Relaxed structures: LaTa6Sn6

One point defect at a time was put into LaTa6Sn6: Sn vacancy (site 1 of 3); La interstitial. The perfect cell has 26 atoms. Its lattice was held, and the atoms relaxed.

A neutral Sn vacancy (site 1 of 3) in LaTa6Sn6 (P6/mmm), 26-atom cell, relaxed in r2SCAN:
{"group": "P-6m2", "cell": {"a": 5.79, "c": 19.231}, "sites": [["La", "1a", 0, 0, 0], ["La", "1b", 0, 0, 0.5], ["Sn", "1d", "1/3", "2/3", 0.5], ["Sn", "1e", "2/3", "1/3", 0], ["Sn", "1f", "2/3", "1/3", 0.5], ["Sn", "2g", 0, 0, 0.1688], ["Sn", "2g", 0, 0, 0.3318], ["Sn", "2h", "1/3", "2/3", 0.2499], ["Sn", "2i", "2/3", "1/3", 0.2497], ["Ta", "6n", 0.5002, 0.0004, 0.3746], ["Ta", "6n", 0.5007, 0.0015, 0.1256]]}

A neutral Sn vacancy (site 1 of 3) in LaTa6Sn6 (P6/mmm), 26-atom cell, relaxed in PBEsol:
{"group": "P-6m2", "cell": {"a": 5.746, "c": 19.092}, "sites": [["La", "1a", 0, 0, 0], ["La", "1b", 0, 0, 0.5], ["Sn", "1d", "1/3", "2/3", 0.5], ["Sn", "1e", "2/3", "1/3", 0], ["Sn", "1f", "2/3", "1/3", 0.5], ["Sn", "2g", 0, 0, 0.1693], ["Sn", "2g", 0, 0, 0.3313], ["Sn", "2h", "1/3", "2/3", 0.2496], ["Sn", "2i", "2/3", "1/3", 0.2493], ["Ta", "6n", 0.5, 0.0001, 0.1249], ["Ta", "6n", 0.5002, 0.0004, 0.3746]]}

A neutral Sn vacancy (site 1 of 3) in LaTa6Sn6 (P6/mmm), 26-atom cell, relaxed in r2SCAN+SOC:
{"group": "P-6m2", "cell": {"a": 5.791, "c": 19.212}, "sites": [["La", "1a", 0, 0, 0], ["La", "1b", 0, 0, 0.5], ["Sn", "1d", "1/3", "2/3", 0.5], ["Sn", "1e", "2/3", "1/3", 0], ["Sn", "1f", "2/3", "1/3", 0.5], ["Sn", "2g", 0, 0, 0.1688], ["Sn", "2g", 0, 0, 0.3317], ["Sn", "2h", "1/3", "2/3", 0.2498], ["Sn", "2i", "2/3", "1/3", 0.2497], ["Ta", "6n", 0.5002, 0.0004, 0.3746], ["Ta", "6n", 0.5006, 0.0012, 0.1255]]}

A neutral La interstitial in LaTa6Sn6 (P6/mmm), 26-atom cell, relaxed in r2SCAN:
{"group": "P6/mmm", "cell": {"a": 5.79, "c": 19.231}, "sites": [["La", "1a", 0, 0, 0], ["La", "2e", 0, 0, 0.2809], ["Sn", "2c", "1/3", "2/3", 0], ["Sn", "2d", "1/3", "2/3", 0.5], ["Sn", "2e", 0, 0, 0.1387], ["Sn", "2e", 0, 0, 0.4304], ["Sn", "4h", "1/3", "2/3", 0.2551], ["Ta", "6i", 0, 0.5, 0.1287], ["Ta", "6i", 0, 0.5, 0.3787]]}

A neutral La interstitial in LaTa6Sn6 (P6/mmm), 26-atom cell, relaxed in PBEsol:
{"group": "P6/mmm", "cell": {"a": 5.746, "c": 19.092}, "sites": [["La", "1a", 0, 0, 0], ["La", "2e", 0, 0, 0.2811], ["Sn", "2c", "1/3", "2/3", 0], ["Sn", "2d", "1/3", "2/3", 0.5], ["Sn", "2e", 0, 0, 0.139], ["Sn", "2e", 0, 0, 0.4303], ["Sn", "4h", "1/3", "2/3", 0.2547], ["Ta", "6i", 0, 0.5, 0.1285], ["Ta", "6i", 0, 0.5, 0.3785]]}

A neutral La interstitial in LaTa6Sn6 (P6/mmm), 26-atom cell, relaxed in r2SCAN+SOC:
{"group": "P6/mmm", "cell": {"a": 5.791, "c": 19.212}, "sites": [["La", "1a", 0, 0, 0], ["La", "2e", 0, 0, 0.2809], ["Sn", "2c", "1/3", "2/3", 0], ["Sn", "2d", "1/3", "2/3", 0.5], ["Sn", "2e", 0, 0, 0.1387], ["Sn", "2e", 0, 0, 0.4303], ["Sn", "4h", "1/3", "2/3", 0.2551], ["Ta", "6i", 0, 0.5, 0.1287], ["Ta", "6i", 0, 0.5, 0.3787]]}
